Relaxed structures from a DFT study of an O vacancy in amorphous InGaZnO4 (cooled at 3 K/ps)

They can include metastable forms and reference structures, such as a clean host or a free molecule. Learned potentials proposed many of the starting structures, and made any amorphous part.

A periodic cell (Ga24In24O95Zn24, charge +2), relaxed in HSE06:
167
Lattice="12.8984 0 0 0 12.8984 0 0 0 12.8984" pbc="T T T"
Zn 5.781 8.121 0.173
O 9.787 11.95 0.153
Ga 7.96 12.223 0.316
O 11.468 1.39 0.373
O 1.489 3.248 0.367
O 7.772 4.217 0.427
Zn 7.99 6.244 0.392
O 4.703 2.158 0.467
O 11.669 4.133 0.528
O 12.67 7.014 0.532
O 5.888 12.202 0.56
Ga 10.892 7.672 0.888
O 7.891 1.01 1.111
O 4.835 9.494 1.147
O 9.689 6.388 1.169
Zn 5.915 4.693 1.376
O 3.919 4.84 1.446
O 7.699 10.62 1.374
Ga 0.964 12.174 1.382
In 12.825 2.443 1.51
O 6.429 6.742 1.522
Zn 10.648 0.051 1.618
In 3.155 2.9 1.726
O 2.536 7.696 1.68
In 5.868 1.06 1.876
In 8.454 2.803 1.91
O 12.146 11.728 1.871
Ga 5.947 10.647 2.007
Zn 10.796 5.041 2.107
O 2.408 11.33 2.09
O 10.745 8.912 2.248
Zn 3.152 9.527 2.197
O 1.053 0.902 2.341
Zn 8.999 9.817 2.435
In 0.602 7.441 2.487
O 6.529 3.121 2.667
Zn 3.519 6.3 2.703
O 4.058 1.48 2.987
O 10.167 1.266 3.13
O 11.714 6.523 3.112
O 5.365 12.052 3.102
O 12.255 3.563 3.203
O 9.589 3.918 3.193
Zn 3.415 12.518 3.162
O 0.546 9.285 3.309
In 6.73 7.519 3.423
In 11.735 10.452 3.406
O 2.102 3.278 3.557
O 6.17 9.51 3.661
O 1.611 6.094 3.833
O 8.729 8.352 3.833
O 9.759 11.17 3.795
O 7.167 0.917 3.927
Ga 0.782 4.407 4.016
Ga 10.481 7.585 4.003
O 4.736 6.794 4.074
Zn 8.935 0.072 4.229
Zn 0.737 0.352 4.189
Ga 10.998 2.543 4.202
O 3.257 9.488 4.18
O 7.136 5.774 4.449
Ga 6.382 2.557 4.54
O 4.915 3.712 4.801
Ga 6.089 12.487 4.817
In 3.412 2.24 4.905
O 12.817 11.539 4.942
O 2.564 0.164 4.98
In 8.784 4.76 5.024
Ga 4.872 9.664 4.966
Ga 5.411 5.442 5.102
In 1.457 9.874 5.05
O 12.381 1.49 5.227
O 11.082 9.008 5.173
O 10.162 6.316 5.384
In 9.026 9.926 5.422
O 7.612 11.582 5.481
O 5.3 1.191 5.685
O 10.431 3.462 5.72
Ga 1.436 6.403 5.733
O 4.84 11.385 5.703
O 7.548 3.214 5.831
O 0.288 4.859 5.78
O 9.591 0.601 6.104
O 0.744 8.068 6.091
In 11.484 12.578 6.239
Zn 11.336 5.079 6.45
Ga 3.32 12.13 6.424
Zn 0.573 2.615 6.458
O 5.225 8.765 6.524
O 2.435 2.87 6.599
O 2.94 6.03 6.612
Zn 9.172 2.348 6.762
O 8.112 8.614 6.757
Ga 12.014 8.729 6.789
O 2.228 10.687 6.819
O 5.545 5.603 6.932
Zn 9.161 7.082 7.003
O 10.171 10.971 7.035
O 8.618 5.303 7.399
In 8.253 12.252 7.354
Ga 5.253 1.271 7.588
In 4.327 7.229 7.597
Ga 6.638 9.122 7.696
In 6.818 4.157 7.777
O 10.928 7.663 7.77
O 3.764 0.209 7.895
In 3.375 4.267 7.869
O 12.577 2.572 8.143
O 5.063 3.029 8.095
O 6.85 0.686 8.217
O 12.713 9.763 8.172
O 12.222 12.594 8.153
Ga 1.64 9.924 8.402
O 7.113 10.729 8.366
O 8.546 2.835 8.488
O 11.389 5.035 8.49
O 1.554 4.866 8.798
O 2.721 8.391 8.824
O 5.722 8.162 9.046
In 10.944 11.135 9.042
Ga 12.869 4.084 9.104
Ga 12.642 1.09 9.234
O 4.037 5.902 9.296
Ga 11.384 6.778 9.284
O 9.101 12.415 9.297
In 9.27 4.672 9.352
Zn 2.916 12.885 9.65
O 2.485 10.894 9.79
In 8.04 1.331 9.908
O 7.176 4.957 9.871
In 2.079 6.579 9.86
O 1.383 1.089 10.053
Ga 7.729 11.039 10.072
O 9.843 6.514 10.211
In 4.17 9.388 10.177
O 12.89 6.934 10.276
O 11.371 1.213 10.545
In 5.807 6.498 10.517
O 9.127 9.917 10.473
O 5.74 10.544 10.788
O 12.777 3.767 10.931
O 11.917 11.059 10.882
O 4.339 0.363 10.967
O 6.516 2.304 11.029
O 9.129 3.295 11.038
Zn 8.991 8.049 11.04
O 3.405 3.243 11.071
Zn 1.662 2.492 11.324
O 7.427 12.452 11.325
Zn 1.138 10.872 11.356
Ga 4.736 2.089 11.525
Ga 7.183 3.939 11.55
O 4.373 7.859 11.6
Zn 12.671 8.288 11.706
Ga 5.541 12.112 11.673
In 10.97 2.836 11.81
O 7.315 7.451 11.841
O 1.499 9.043 11.761
O 2.165 5.977 11.896
Zn 11.996 12.841 11.893
O 5.628 5.011 12.045
Zn 10.356 10.47 12.007
O 10.774 8.57 12.181
Zn 3.712 4.784 12.261
In 0.359 5.143 12.501
O 0.917 12.386 12.482
Zn 2.688 7.812 12.666

A periodic cell (Ga24In24O95Zn24, charge +2), relaxed in r2SCAN:
167
Lattice="12.8984 0 0 0 12.8984 0 0 0 12.8984" pbc="T T T"
Zn 5.918 8.173 0.038
O 5.349 12.896 0.077
O 11.544 1.345 0.188
O 1.619 2.869 0.161
O 9.875 11.894 0.161
Ga 8.113 12.18 0.322
O 7.676 4.173 0.429
Zn 7.964 6.195 0.363
O 12.687 7.126 0.355
O 4.851 2.581 0.454
O 11.567 4.02 0.577
O 5.226 9.951 0.581
Ga 10.915 7.663 0.793
O 7.823 0.976 0.961
O 9.715 6.356 1.038
Zn 5.879 4.301 1.294
Ga 1.008 12.223 1.335
In 12.84 2.463 1.444
O 6.503 6.983 1.425
Zn 10.805 0.063 1.519
O 4.035 4.948 1.535
O 7.652 10.9 1.616
In 3.095 3.021 1.709
O 2.656 7.761 1.669
O 12.209 11.607 1.658
O 1.024 5.097 1.795
In 5.855 1.086 1.886
In 8.537 2.725 1.873
O 2.453 11.365 2.045
Zn 10.787 5.018 2.09
O 10.679 8.926 2.144
Ga 5.937 10.541 2.18
In 0.656 7.179 2.349
O 0.961 0.871 2.367
Zn 2.556 9.53 2.357
Zn 9.007 9.861 2.382
O 6.613 3.018 2.698
Zn 3.516 6.353 2.816
O 4.024 1.495 2.897
O 10.139 1.277 2.974
O 11.656 6.536 3.033
O 5.339 12.078 2.97
O 12.245 3.453 3.199
O 9.568 3.926 3.18
O 0.596 9.166 3.153
Zn 3.39 12.56 3.168
In 11.767 10.4 3.267
In 6.757 7.454 3.398
O 2.125 3.255 3.564
Ga 0.834 4.536 3.636
O 5.99 9.408 3.612
O 8.687 8.38 3.775
O 9.797 11.192 3.76
O 7.174 0.834 3.895
Ga 10.444 7.578 3.938
O 1.778 6.234 3.971
Zn 8.945 0.05 4.113
Zn 0.712 0.365 4.216
Ga 11 2.513 4.162
O 4.776 6.845 4.155
O 3.123 9.365 4.22
O 7.136 5.71 4.413
Ga 6.397 2.502 4.551
O 4.926 3.684 4.747
Ga 6.064 12.443 4.773
In 3.387 2.245 4.891
O 12.788 11.475 4.855
O 2.542 0.179 4.966
In 8.799 4.746 5.034
Ga 4.735 9.569 4.98
Ga 5.42 5.407 5.086
O 11.06 9.023 5.061
In 1.31 9.765 5.067
O 12.307 1.423 5.227
O 10.157 6.358 5.363
In 8.985 9.924 5.372
O 4.731 11.36 5.521
O 7.502 11.478 5.493
O 5.302 1.157 5.642
O 0.275 4.793 5.586
O 10.427 3.443 5.681
O 7.542 3.18 5.827
Ga 1.369 6.342 5.764
O 9.512 0.56 6.007
O 0.615 8.014 6.128
In 11.407 12.511 6.159
Zn 11.386 5.071 6.333
Zn 0.497 2.756 6.356
Ga 3.287 12.108 6.394
O 2.39 2.819 6.601
O 5.142 8.812 6.572
Zn 9.177 2.301 6.692
O 7.993 8.634 6.688
Ga 11.876 8.703 6.717
O 2.176 10.673 6.745
O 5.417 5.544 6.918
O 2.734 6.063 6.877
Zn 9.083 7.13 6.957
O 10.053 10.948 6.989
O 8.539 5.366 7.323
In 8.196 12.222 7.342
Ga 5.319 1.246 7.565
In 4.284 7.241 7.631
In 6.799 4.141 7.744
Ga 6.583 9.136 7.739
In 3.369 4.214 7.832
O 10.736 7.83 7.8
O 3.91 0.073 7.883
O 12.418 2.659 8.035
O 12.585 9.846 8.017
O 5.061 2.987 8.072
O 11.957 12.641 8.136
O 6.98 0.806 8.158
O 11.478 5.172 8.317
Ga 1.504 9.928 8.291
O 8.672 2.953 8.387
O 7.052 10.721 8.505
O 2.598 8.395 8.765
O 1.614 4.57 8.999
O 5.714 8.135 9.044
In 10.955 10.978 8.998
Ga 12.09 1.239 9.139
Ga 12.794 4.063 9.148
Ga 11.421 6.844 9.187
In 9.277 4.785 9.284
O 4.021 5.878 9.319
O 9.044 12.394 9.371
O 2.145 11.002 9.642
Zn 3.506 12.482 9.723
O 7.131 4.922 9.775
In 2.025 6.45 9.75
In 8.431 1.506 9.852
O 0.09 7.261 9.984
Ga 7.996 11 10.049
O 9.937 6.528 10.192
O 10.619 1.48 10.288
O 9.448 9.877 10.252
In 5.844 6.52 10.422
In 3.599 9.33 10.378
O 0.417 1.266 10.468
O 4.632 11.059 10.626
O 3.625 1.148 10.854
O 12.339 4.246 10.911
O 11.995 11.231 10.884
O 6.686 2.09 11.048
O 9.014 3.518 11.04
Zn 9.122 8.058 11.01
Zn 1.066 10.983 11.273
Ga 7.138 3.877 11.475
Zn 12.809 8.28 11.625
Zn 12.185 0.161 11.669
Zn 1.897 1.465 11.656
O 7.411 7.461 11.724
O 4.406 7.835 11.654
O 1.708 9.131 11.688
O 7.29 11.426 11.695
In 10.883 2.969 11.772
Ga 5.103 1.51 11.855
O 5.587 4.983 11.897
O 2.178 5.947 11.858
Zn 10.551 10.496 12.014
O 10.849 8.612 12.095
Ga 5.465 11.272 12.193
O 1.205 12.518 12.449
Zn 3.82 5.178 12.476
In 0.418 5.031 12.67
Zn 2.691 7.746 12.691

A periodic cell (Ga24In24O95Zn24, charge +2), relaxed in HSE06:
167
Lattice="12.8984 0 0 0 12.8984 0 0 0 12.8984" pbc="T T T"
Zn 5.917 8.175 0.023
O 5.388 12.889 0.073
O 11.529 1.367 0.195
O 1.626 2.86 0.184
O 9.864 11.892 0.169
Ga 8.105 12.179 0.325
O 7.67 4.168 0.416
Zn 7.957 6.199 0.367
O 12.685 7.132 0.364
O 4.854 2.56 0.453
O 11.582 4.023 0.565
O 5.237 9.958 0.582
Ga 10.917 7.679 0.805
O 7.828 0.971 0.984
O 9.72 6.367 1.001
Zn 5.864 4.262 1.262
In 12.838 2.469 1.438
O 6.521 7.018 1.429
Ga 0.996 12.232 1.355
Zn 10.799 0.07 1.519
O 4.022 4.929 1.509
O 7.648 10.9 1.616
In 3.101 3.007 1.708
O 2.628 7.765 1.674
O 12.203 11.62 1.697
O 1.005 5.115 1.801
In 5.857 1.075 1.889
In 8.52 2.728 1.871
Zn 10.775 5.032 2.062
O 10.678 8.949 2.14
O 2.436 11.369 2.058
Ga 5.941 10.54 2.183
O 0.939 0.88 2.377
In 0.641 7.183 2.364
Zn 2.535 9.53 2.384
Zn 9.005 9.872 2.399
O 6.607 3.001 2.691
Zn 3.501 6.339 2.795
O 4.026 1.49 2.889
O 10.142 1.279 2.996
O 11.63 6.563 3.009
O 5.347 12.077 2.975
O 9.549 3.944 3.138
O 12.254 3.44 3.199
O 0.586 9.164 3.179
Zn 3.397 12.555 3.173
In 11.762 10.397 3.28
In 6.751 7.458 3.398
O 2.144 3.268 3.554
Ga 0.838 4.531 3.633
O 5.972 9.402 3.61
O 8.684 8.385 3.777
O 9.799 11.188 3.78
O 7.173 0.831 3.906
Ga 10.431 7.583 3.947
O 1.766 6.232 3.974
Zn 8.952 0.057 4.133
O 4.779 6.816 4.122
Zn 0.711 0.354 4.227
Ga 11.029 2.489 4.167
O 3.117 9.387 4.242
O 7.145 5.739 4.438
Ga 6.396 2.494 4.548
O 4.935 3.678 4.729
Ga 6.069 12.445 4.781
In 3.395 2.252 4.877
O 12.776 11.468 4.874
O 2.547 0.189 4.97
In 8.801 4.736 4.992
Ga 4.734 9.577 4.989
Ga 5.425 5.399 5.071
O 11.053 9.017 5.073
In 1.306 9.77 5.081
O 12.315 1.417 5.245
O 10.149 6.336 5.345
In 8.996 9.935 5.379
O 4.73 11.366 5.523
O 7.506 11.481 5.505
O 5.301 1.159 5.64
O 0.278 4.8 5.585
O 10.415 3.438 5.65
O 7.539 3.197 5.809
Ga 1.373 6.346 5.766
O 9.519 0.555 6.028
O 0.619 8.023 6.123
In 11.407 12.513 6.174
Zn 11.379 5.054 6.33
Zn 0.523 2.759 6.37
Ga 3.289 12.117 6.394
O 2.419 2.845 6.582
O 5.149 8.808 6.572
Zn 9.162 2.312 6.677
O 8.02 8.64 6.676
Ga 11.884 8.702 6.722
O 2.167 10.69 6.751
O 5.383 5.52 6.902
O 2.721 6.096 6.907
Zn 9.09 7.118 6.938
O 10.056 10.956 7.001
O 8.535 5.361 7.327
In 8.194 12.218 7.349
Ga 5.322 1.255 7.56
In 4.304 7.241 7.642
In 6.798 4.154 7.732
Ga 6.609 9.119 7.726
In 3.386 4.232 7.82
O 10.762 7.792 7.779
O 3.915 0.081 7.879
O 12.587 9.841 8.025
O 6.979 0.8 8.144
O 12.456 2.651 8.051
O 5.07 2.996 8.061
O 11.949 12.645 8.142
O 11.489 5.145 8.32
Ga 1.508 9.935 8.295
O 8.663 2.954 8.383
O 7.068 10.701 8.505
O 2.608 8.413 8.794
O 1.634 4.568 8.995
O 5.801 8.049 8.99
In 10.957 10.985 8.996
Ga 12.098 1.238 9.146
Ga 12.817 4.059 9.156
Ga 11.431 6.816 9.174
In 9.259 4.787 9.278
O 4.023 5.886 9.321
O 9.03 12.407 9.373
In 2.033 6.445 9.736
O 2.125 11.011 9.654
Zn 3.519 12.477 9.719
In 8.439 1.515 9.839
O 7.126 4.91 9.77
O 0.096 7.24 9.974
Ga 8.003 11.001 10.046
O 9.94 6.521 10.167
O 9.455 9.885 10.243
O 10.623 1.498 10.282
In 5.852 6.514 10.42
In 3.517 9.352 10.445
O 0.417 1.263 10.478
O 4.614 11.037 10.643
O 3.638 1.129 10.875
O 12.367 4.239 10.918
O 11.975 11.252 10.878
O 6.704 2.084 11.048
O 9.027 3.528 11.032
Zn 9.131 8.047 11.002
Zn 1.032 11.005 11.276
Ga 7.145 3.873 11.463
O 4.387 7.846 11.649
Zn 12.791 8.255 11.616
Zn 12.174 0.18 11.68
Zn 1.901 1.457 11.664
O 7.406 7.455 11.71
O 1.677 9.147 11.712
O 7.296 11.417 11.692
In 10.893 2.984 11.761
O 2.168 5.946 11.848
Ga 5.123 1.498 11.855
O 5.585 4.976 11.88
Zn 10.541 10.501 12.003
O 10.844 8.615 12.1
Ga 5.476 11.265 12.19
Zn 3.813 5.16 12.451
O 1.182 12.523 12.471
In 0.414 5.047 12.681
Zn 2.665 7.734 12.697

A periodic cell (Ga24In24O95Zn24, charge +2), relaxed in r2SCAN:
167
Lattice="12.8984 0 0 0 12.8984 0 0 0 12.8984" pbc="T T T"
Zn 5.778 8.116 0.167
O 9.927 11.971 0.175
O 1.474 3.351 0.301
Ga 8.046 12.249 0.3
O 11.434 1.433 0.414
O 7.799 4.219 0.433
Zn 7.976 6.237 0.376
O 4.652 2.128 0.46
O 11.623 4.203 0.502
O 12.69 7.061 0.52
O 5.876 12.216 0.57
Ga 10.91 7.733 0.917
O 7.927 1.022 1.084
O 4.862 9.501 1.137
O 9.65 6.484 1.174
O 7.737 10.662 1.326
Zn 5.901 4.668 1.392
Ga 1.062 12.316 1.371
In 12.827 2.531 1.465
O 3.899 4.781 1.467
O 6.403 6.721 1.508
Zn 10.68 0.107 1.703
In 3.08 2.805 1.742
O 2.588 7.71 1.666
In 5.89 1.077 1.862
In 8.509 2.807 1.941
O 10.843 9.282 1.905
Ga 5.975 10.68 1.967
O 2.464 11.382 2.045
Zn 10.748 5.111 2.068
O 1.337 1.121 2.18
Zn 3.173 9.556 2.172
Zn 9.06 9.866 2.361
O 12.358 12.198 2.362
In 0.641 7.478 2.455
O 6.558 3.14 2.664
Zn 3.543 6.273 2.677
O 4.13 1.491 3.045
O 11.626 6.71 2.988
O 10.079 1.368 3.119
O 5.387 12.042 3.105
O 12.26 3.624 3.189
O 9.61 4.008 3.221
Zn 3.455 12.533 3.186
O 0.583 9.336 3.264
In 6.75 7.531 3.392
In 11.762 10.485 3.409
O 2.146 3.32 3.612
O 6.228 9.53 3.65
O 8.822 8.377 3.74
O 1.58 6.126 3.825
O 9.775 11.221 3.776
O 7.168 0.928 3.92
Zn 0.663 0.292 4.022
Ga 0.803 4.413 4.036
O 4.732 6.812 4.058
Ga 10.471 7.543 4.127
O 3.274 9.507 4.147
Zn 8.927 0.094 4.236
Ga 11.001 2.595 4.191
Ga 6.374 2.567 4.534
O 7.148 5.811 4.467
O 4.924 3.727 4.83
Ga 6.086 12.499 4.819
O 2.508 0.152 4.946
In 3.414 2.234 4.938
Ga 4.894 9.677 4.936
O 12.841 11.479 5.028
O 12.385 1.47 5.144
In 8.774 4.768 5.077
Ga 5.406 5.468 5.103
In 1.473 9.875 5.055
O 11.088 9.015 5.171
In 9.016 9.945 5.383
O 10.202 6.297 5.459
O 7.611 11.593 5.475
O 5.303 1.188 5.707
O 10.442 3.451 5.745
Ga 1.429 6.417 5.738
O 4.831 11.395 5.695
O 7.551 3.193 5.839
O 0.292 4.869 5.791
O 9.605 0.589 6.1
O 0.727 8.079 6.097
In 11.504 12.561 6.253
Zn 0.568 2.516 6.438
Ga 3.295 12.14 6.402
Zn 11.367 5.035 6.485
O 5.231 8.764 6.492
O 2.41 2.831 6.639
O 2.948 6.018 6.586
O 8.102 8.587 6.688
Zn 9.177 2.322 6.761
Ga 12.004 8.753 6.81
O 2.26 10.667 6.834
O 5.552 5.614 6.937
O 10.17 10.94 7.026
Zn 9.161 7.089 7.074
O 8.599 5.307 7.397
In 8.254 12.25 7.362
Ga 5.248 1.249 7.614
In 4.317 7.238 7.587
Ga 6.644 9.105 7.667
In 6.796 4.139 7.782
O 10.906 7.712 7.828
O 3.738 0.204 7.892
In 3.361 4.255 7.885
O 12.554 2.534 8.128
O 5.047 3.009 8.117
O 12.714 9.758 8.206
O 12.218 12.569 8.185
O 6.842 0.665 8.259
Ga 1.641 9.937 8.415
O 7.13 10.704 8.351
O 8.547 2.817 8.473
O 11.381 5.034 8.486
O 1.533 4.881 8.785
O 2.722 8.396 8.816
O 5.725 8.167 9.034
Ga 12.863 4.06 9.073
In 10.921 11.084 9.052
Ga 12.61 1.071 9.273
In 9.257 4.644 9.35
O 4.033 5.895 9.289
Ga 11.373 6.768 9.315
O 9.105 12.39 9.306
Zn 2.891 12.896 9.648
O 2.471 10.912 9.81
In 8.07 1.33 9.942
O 7.159 4.933 9.877
In 2.084 6.592 9.869
O 1.358 1.087 10.09
Ga 7.71 11.017 10.08
O 9.815 6.479 10.214
In 4.184 9.413 10.169
O 12.87 6.854 10.345
In 5.787 6.479 10.519
O 9.112 9.903 10.506
O 11.306 1.192 10.563
O 5.779 10.565 10.786
O 4.333 0.351 10.947
O 12.746 3.751 10.903
O 11.893 11.004 10.893
O 6.495 2.284 11.049
O 9.082 3.237 11.032
O 3.392 3.258 11.03
Zn 8.982 8.02 11.052
Zn 1.636 2.536 11.308
Zn 1.074 10.864 11.336
O 7.47 12.456 11.352
Ga 4.705 2.088 11.512
Ga 7.162 3.921 11.57
O 4.378 7.874 11.591
Zn 12.667 8.314 11.693
O 1.51 9.03 11.709
Ga 5.56 12.136 11.683
In 10.944 2.852 11.813
O 7.294 7.444 11.834
O 2.191 5.992 11.898
Zn 11.803 12.79 11.937
O 5.609 4.989 12.07
O 10.764 8.491 12.104
Zn 10.355 10.388 12.057
Zn 3.683 4.749 12.31
In 0.322 5.212 12.424
O 0.734 12.319 12.51
Zn 2.701 7.82 12.655

A periodic cell (Ga24In24O95Zn24, charge +2), relaxed in HSE06:
167
Lattice="12.8984 0 0 0 12.8984 0 0 0 12.8984" pbc="T T T"
Zn 5.776 8.113 0.165
O 9.921 11.977 0.176
O 1.479 3.341 0.32
Ga 8.044 12.254 0.307
O 11.431 1.454 0.42
O 7.787 4.214 0.431
Zn 7.972 6.239 0.382
O 4.667 2.129 0.472
O 11.646 4.197 0.504
O 12.689 7.042 0.527
O 5.877 12.218 0.577
Ga 10.912 7.736 0.919
O 7.92 1.022 1.103
O 4.87 9.506 1.143
O 9.658 6.483 1.153
O 7.739 10.678 1.346
Zn 5.902 4.668 1.379
Ga 1.047 12.307 1.381
In 12.832 2.525 1.47
O 3.904 4.783 1.458
O 6.412 6.729 1.517
Zn 10.685 0.116 1.701
In 3.094 2.818 1.738
O 2.569 7.715 1.665
In 5.888 1.071 1.87
In 8.49 2.808 1.938
O 10.832 9.263 1.937
Ga 5.978 10.682 1.974
Zn 10.745 5.115 2.056
O 2.451 11.381 2.051
O 1.309 1.107 2.195
Zn 3.177 9.556 2.177
Zn 9.053 9.872 2.39
O 12.343 12.174 2.361
In 0.629 7.486 2.457
O 6.556 3.126 2.67
Zn 3.529 6.278 2.671
O 4.121 1.491 3.03
O 11.619 6.717 2.986
O 10.085 1.357 3.138
O 5.388 12.043 3.109
O 12.27 3.598 3.198
O 9.601 4.001 3.193
Zn 3.452 12.53 3.185
O 0.568 9.327 3.284
In 6.74 7.528 3.4
In 11.757 10.479 3.417
O 2.155 3.331 3.596
O 6.211 9.517 3.653
O 1.565 6.127 3.815
O 8.808 8.379 3.759
O 9.78 11.209 3.808
O 7.167 0.921 3.934
Zn 0.658 0.284 4.033
Ga 0.805 4.409 4.035
O 4.737 6.789 4.047
Ga 10.462 7.55 4.123
Ga 11.013 2.577 4.196
O 3.269 9.515 4.158
Zn 8.931 0.093 4.257
Ga 6.375 2.556 4.538
O 7.154 5.82 4.475
O 4.929 3.719 4.823
Ga 6.089 12.493 4.822
O 2.513 0.156 4.948
In 3.416 2.237 4.915
Ga 4.889 9.677 4.944
In 8.775 4.757 5.045
O 12.828 11.474 5.034
Ga 5.416 5.456 5.094
In 1.471 9.878 5.056
O 12.385 1.459 5.163
O 11.081 9.009 5.182
O 10.184 6.283 5.434
In 9.024 9.944 5.404
O 7.611 11.587 5.489
O 5.297 1.187 5.698
O 10.434 3.45 5.727
Ga 1.427 6.424 5.724
O 4.831 11.394 5.695
O 7.551 3.206 5.829
O 0.289 4.886 5.778
O 9.602 0.586 6.125
O 0.736 8.086 6.083
In 11.496 12.557 6.256
Ga 3.298 12.142 6.4
Zn 0.587 2.495 6.453
Zn 11.359 5.034 6.476
O 5.232 8.762 6.497
O 2.426 2.852 6.606
O 2.934 6.042 6.598
O 8.113 8.598 6.712
Zn 9.169 2.334 6.761
Ga 12.018 8.75 6.806
O 2.257 10.673 6.828
O 5.537 5.606 6.927
O 10.166 10.951 7.043
Zn 9.165 7.082 7.055
O 8.601 5.299 7.399
In 8.245 12.245 7.369
Ga 5.24 1.263 7.599
In 4.324 7.238 7.586
Ga 6.644 9.109 7.671
In 6.8 4.153 7.774
O 10.938 7.672 7.789
O 3.738 0.213 7.884
In 3.372 4.271 7.851
O 12.593 2.534 8.144
O 5.052 3.025 8.092
O 6.832 0.668 8.239
O 12.724 9.765 8.19
O 12.2 12.592 8.181
Ga 1.65 9.931 8.409
O 7.128 10.704 8.36
O 8.532 2.822 8.48
O 11.386 5.013 8.489
O 1.557 4.861 8.791
O 2.727 8.393 8.823
O 5.722 8.167 9.031
In 10.915 11.122 9.047
Ga 12.877 4.064 9.082
Ga 12.625 1.073 9.281
In 9.249 4.653 9.348
O 4.039 5.902 9.28
Ga 11.382 6.754 9.291
O 9.086 12.405 9.308
Zn 2.912 12.884 9.651
O 2.478 10.898 9.808
In 8.037 1.33 9.915
O 7.156 4.94 9.87
In 2.089 6.576 9.852
O 1.369 1.07 10.095
Ga 7.698 11.016 10.088
O 9.819 6.494 10.178
In 4.183 9.401 10.167
O 12.885 6.872 10.296
In 5.788 6.483 10.516
O 9.091 9.906 10.515
O 11.332 1.213 10.572
O 5.758 10.568 10.78
O 12.763 3.763 10.912
O 11.873 11.026 10.873
O 4.346 0.352 10.963
O 6.511 2.289 11.049
O 9.111 3.281 11.032
Zn 8.987 8.019 11.048
O 3.407 3.243 11.058
Zn 1.649 2.53 11.304
Zn 1.067 10.867 11.337
O 7.46 12.446 11.36
Ga 4.723 2.082 11.529
Ga 7.172 3.93 11.56
O 4.375 7.876 11.588
Zn 12.663 8.278 11.684
O 1.484 9.042 11.731
Ga 5.558 12.124 11.696
In 10.958 2.864 11.811
O 7.293 7.436 11.827
O 2.183 5.991 11.883
Zn 11.796 12.799 11.944
Zn 10.349 10.397 12.036
O 5.617 4.997 12.055
O 10.767 8.5 12.116
Zn 3.691 4.755 12.3
In 0.347 5.191 12.452
O 0.718 12.308 12.525
Zn 2.682 7.825 12.645
